Relaxed structures: In0.25Ga0.75As/Al0.6875Ga0.3125As0.75Sb0.25 on GaAs(001)

Each layer is strained to the substrate's lattice, and an alloy is one quasirandom cell.

A superlattice of the two layers (Al18As42Ga23In7Sb6), relaxed in r2SCAN:
96
Lattice="7.9917 0 0 0 7.9917 0 0 0 35.2974" pbc="T T T"
In 7.971 0.004 0.683
Ga 4.004 4.003 0.71
Ga 7.981 3.993 0.681
Ga 4.016 7.984 0.716
As 1.987 4 2.051
As 2.086 7.988 2.136
As 5.999 3.992 2.172
As 5.913 0.007 2.263
Ga 5.984 5.978 3.638
In 2.008 2.021 3.698
Ga 5.98 2.017 3.673
In 2.004 5.971 3.706
As 4.094 2.009 5.219
As 7.893 2 5.201
As 4.116 5.982 5.186
As 7.871 5.992 5.175
Ga 4.049 4.011 6.596
Ga 7.935 4.01 6.601
Ga 4.051 7.975 6.598
Ga 7.938 7.978 6.6
As 2.01 4.08 7.928
As 2.001 7.905 7.949
As 5.994 0.003 8.084
As 5.978 3.995 8.064
In 2.025 2.009 9.484
Ga 5.979 2.013 9.478
Ga 2.024 5.977 9.459
Ga 5.986 5.981 9.469
As 7.984 5.91 10.841
As 7.884 2.089 10.94
As 4.027 5.996 10.926
As 4.117 1.994 11.026
Ga 4.062 4.019 12.391
Ga 7.922 4.025 12.385
Ga 4.078 7.968 12.402
In 7.925 7.968 12.404
As 1.994 4.002 13.663
As 2.103 7.991 13.764
As 5.99 4.026 13.938
As 5.908 7.976 14.033
In 2.016 2.031 15.318
In 2.012 5.966 15.326
Ga 5.973 2.023 15.403
Ga 5.973 5.981 15.443
As 4.05 2.017 16.915
As 7.936 2.001 16.872
As 4.04 5.98 16.928
As 7.942 5.997 16.886
Al 0.066 0.003 18.291
Al 3.924 0.004 18.305
Ga 0.033 3.998 18.29
Al 3.931 3.996 18.321
As 1.979 3.998 19.766
As 1.99 7.99 19.803
Sb 5.995 4 19.883
Sb 5.997 7.986 19.868
Al 1.981 2.023 21.22
Al 1.993 5.968 21.235
Al 6.012 1.992 21.493
Al 6.003 5.998 21.513
As 3.923 2.018 22.731
As 0.077 2.019 22.789
As 0.081 5.969 22.796
As 3.922 5.967 22.782
Al 3.874 0.023 24.125
Al 0.124 0 24.163
Ga 3.966 3.961 24.224
Al 0.021 3.99 24.254
As 2.015 0.024 25.663
Sb 5.98 0.011 25.654
As 2.007 3.974 25.665
As 5.974 3.967 25.665
Al 2.08 5.994 27.011
Ga 1.997 2.003 27.108
Ga 5.992 2.071 27.23
Ga 5.894 5.897 27.154
As 0.054 2.018 28.604
As 3.94 2.003 28.585
Sb 0.041 5.981 28.606
As 3.921 5.987 28.581
Al 3.894 0.001 30.007
Al 3.86 3.994 29.987
Al 0.113 0.108 30.116
Ga 0.124 3.909 30.138
Sb 5.944 3.976 31.528
As 2.035 0.015 31.615
Sb 5.971 0.018 31.58
As 2.057 3.979 31.615
Al 2.027 5.983 33.039
Al 2.051 2.007 33.066
Al 5.953 2.021 33.206
Al 5.982 5.969 33.168
As 0.029 2.093 34.457
As 0.029 5.9 34.462
As 3.978 1.996 34.605
As 3.986 5.996 34.564
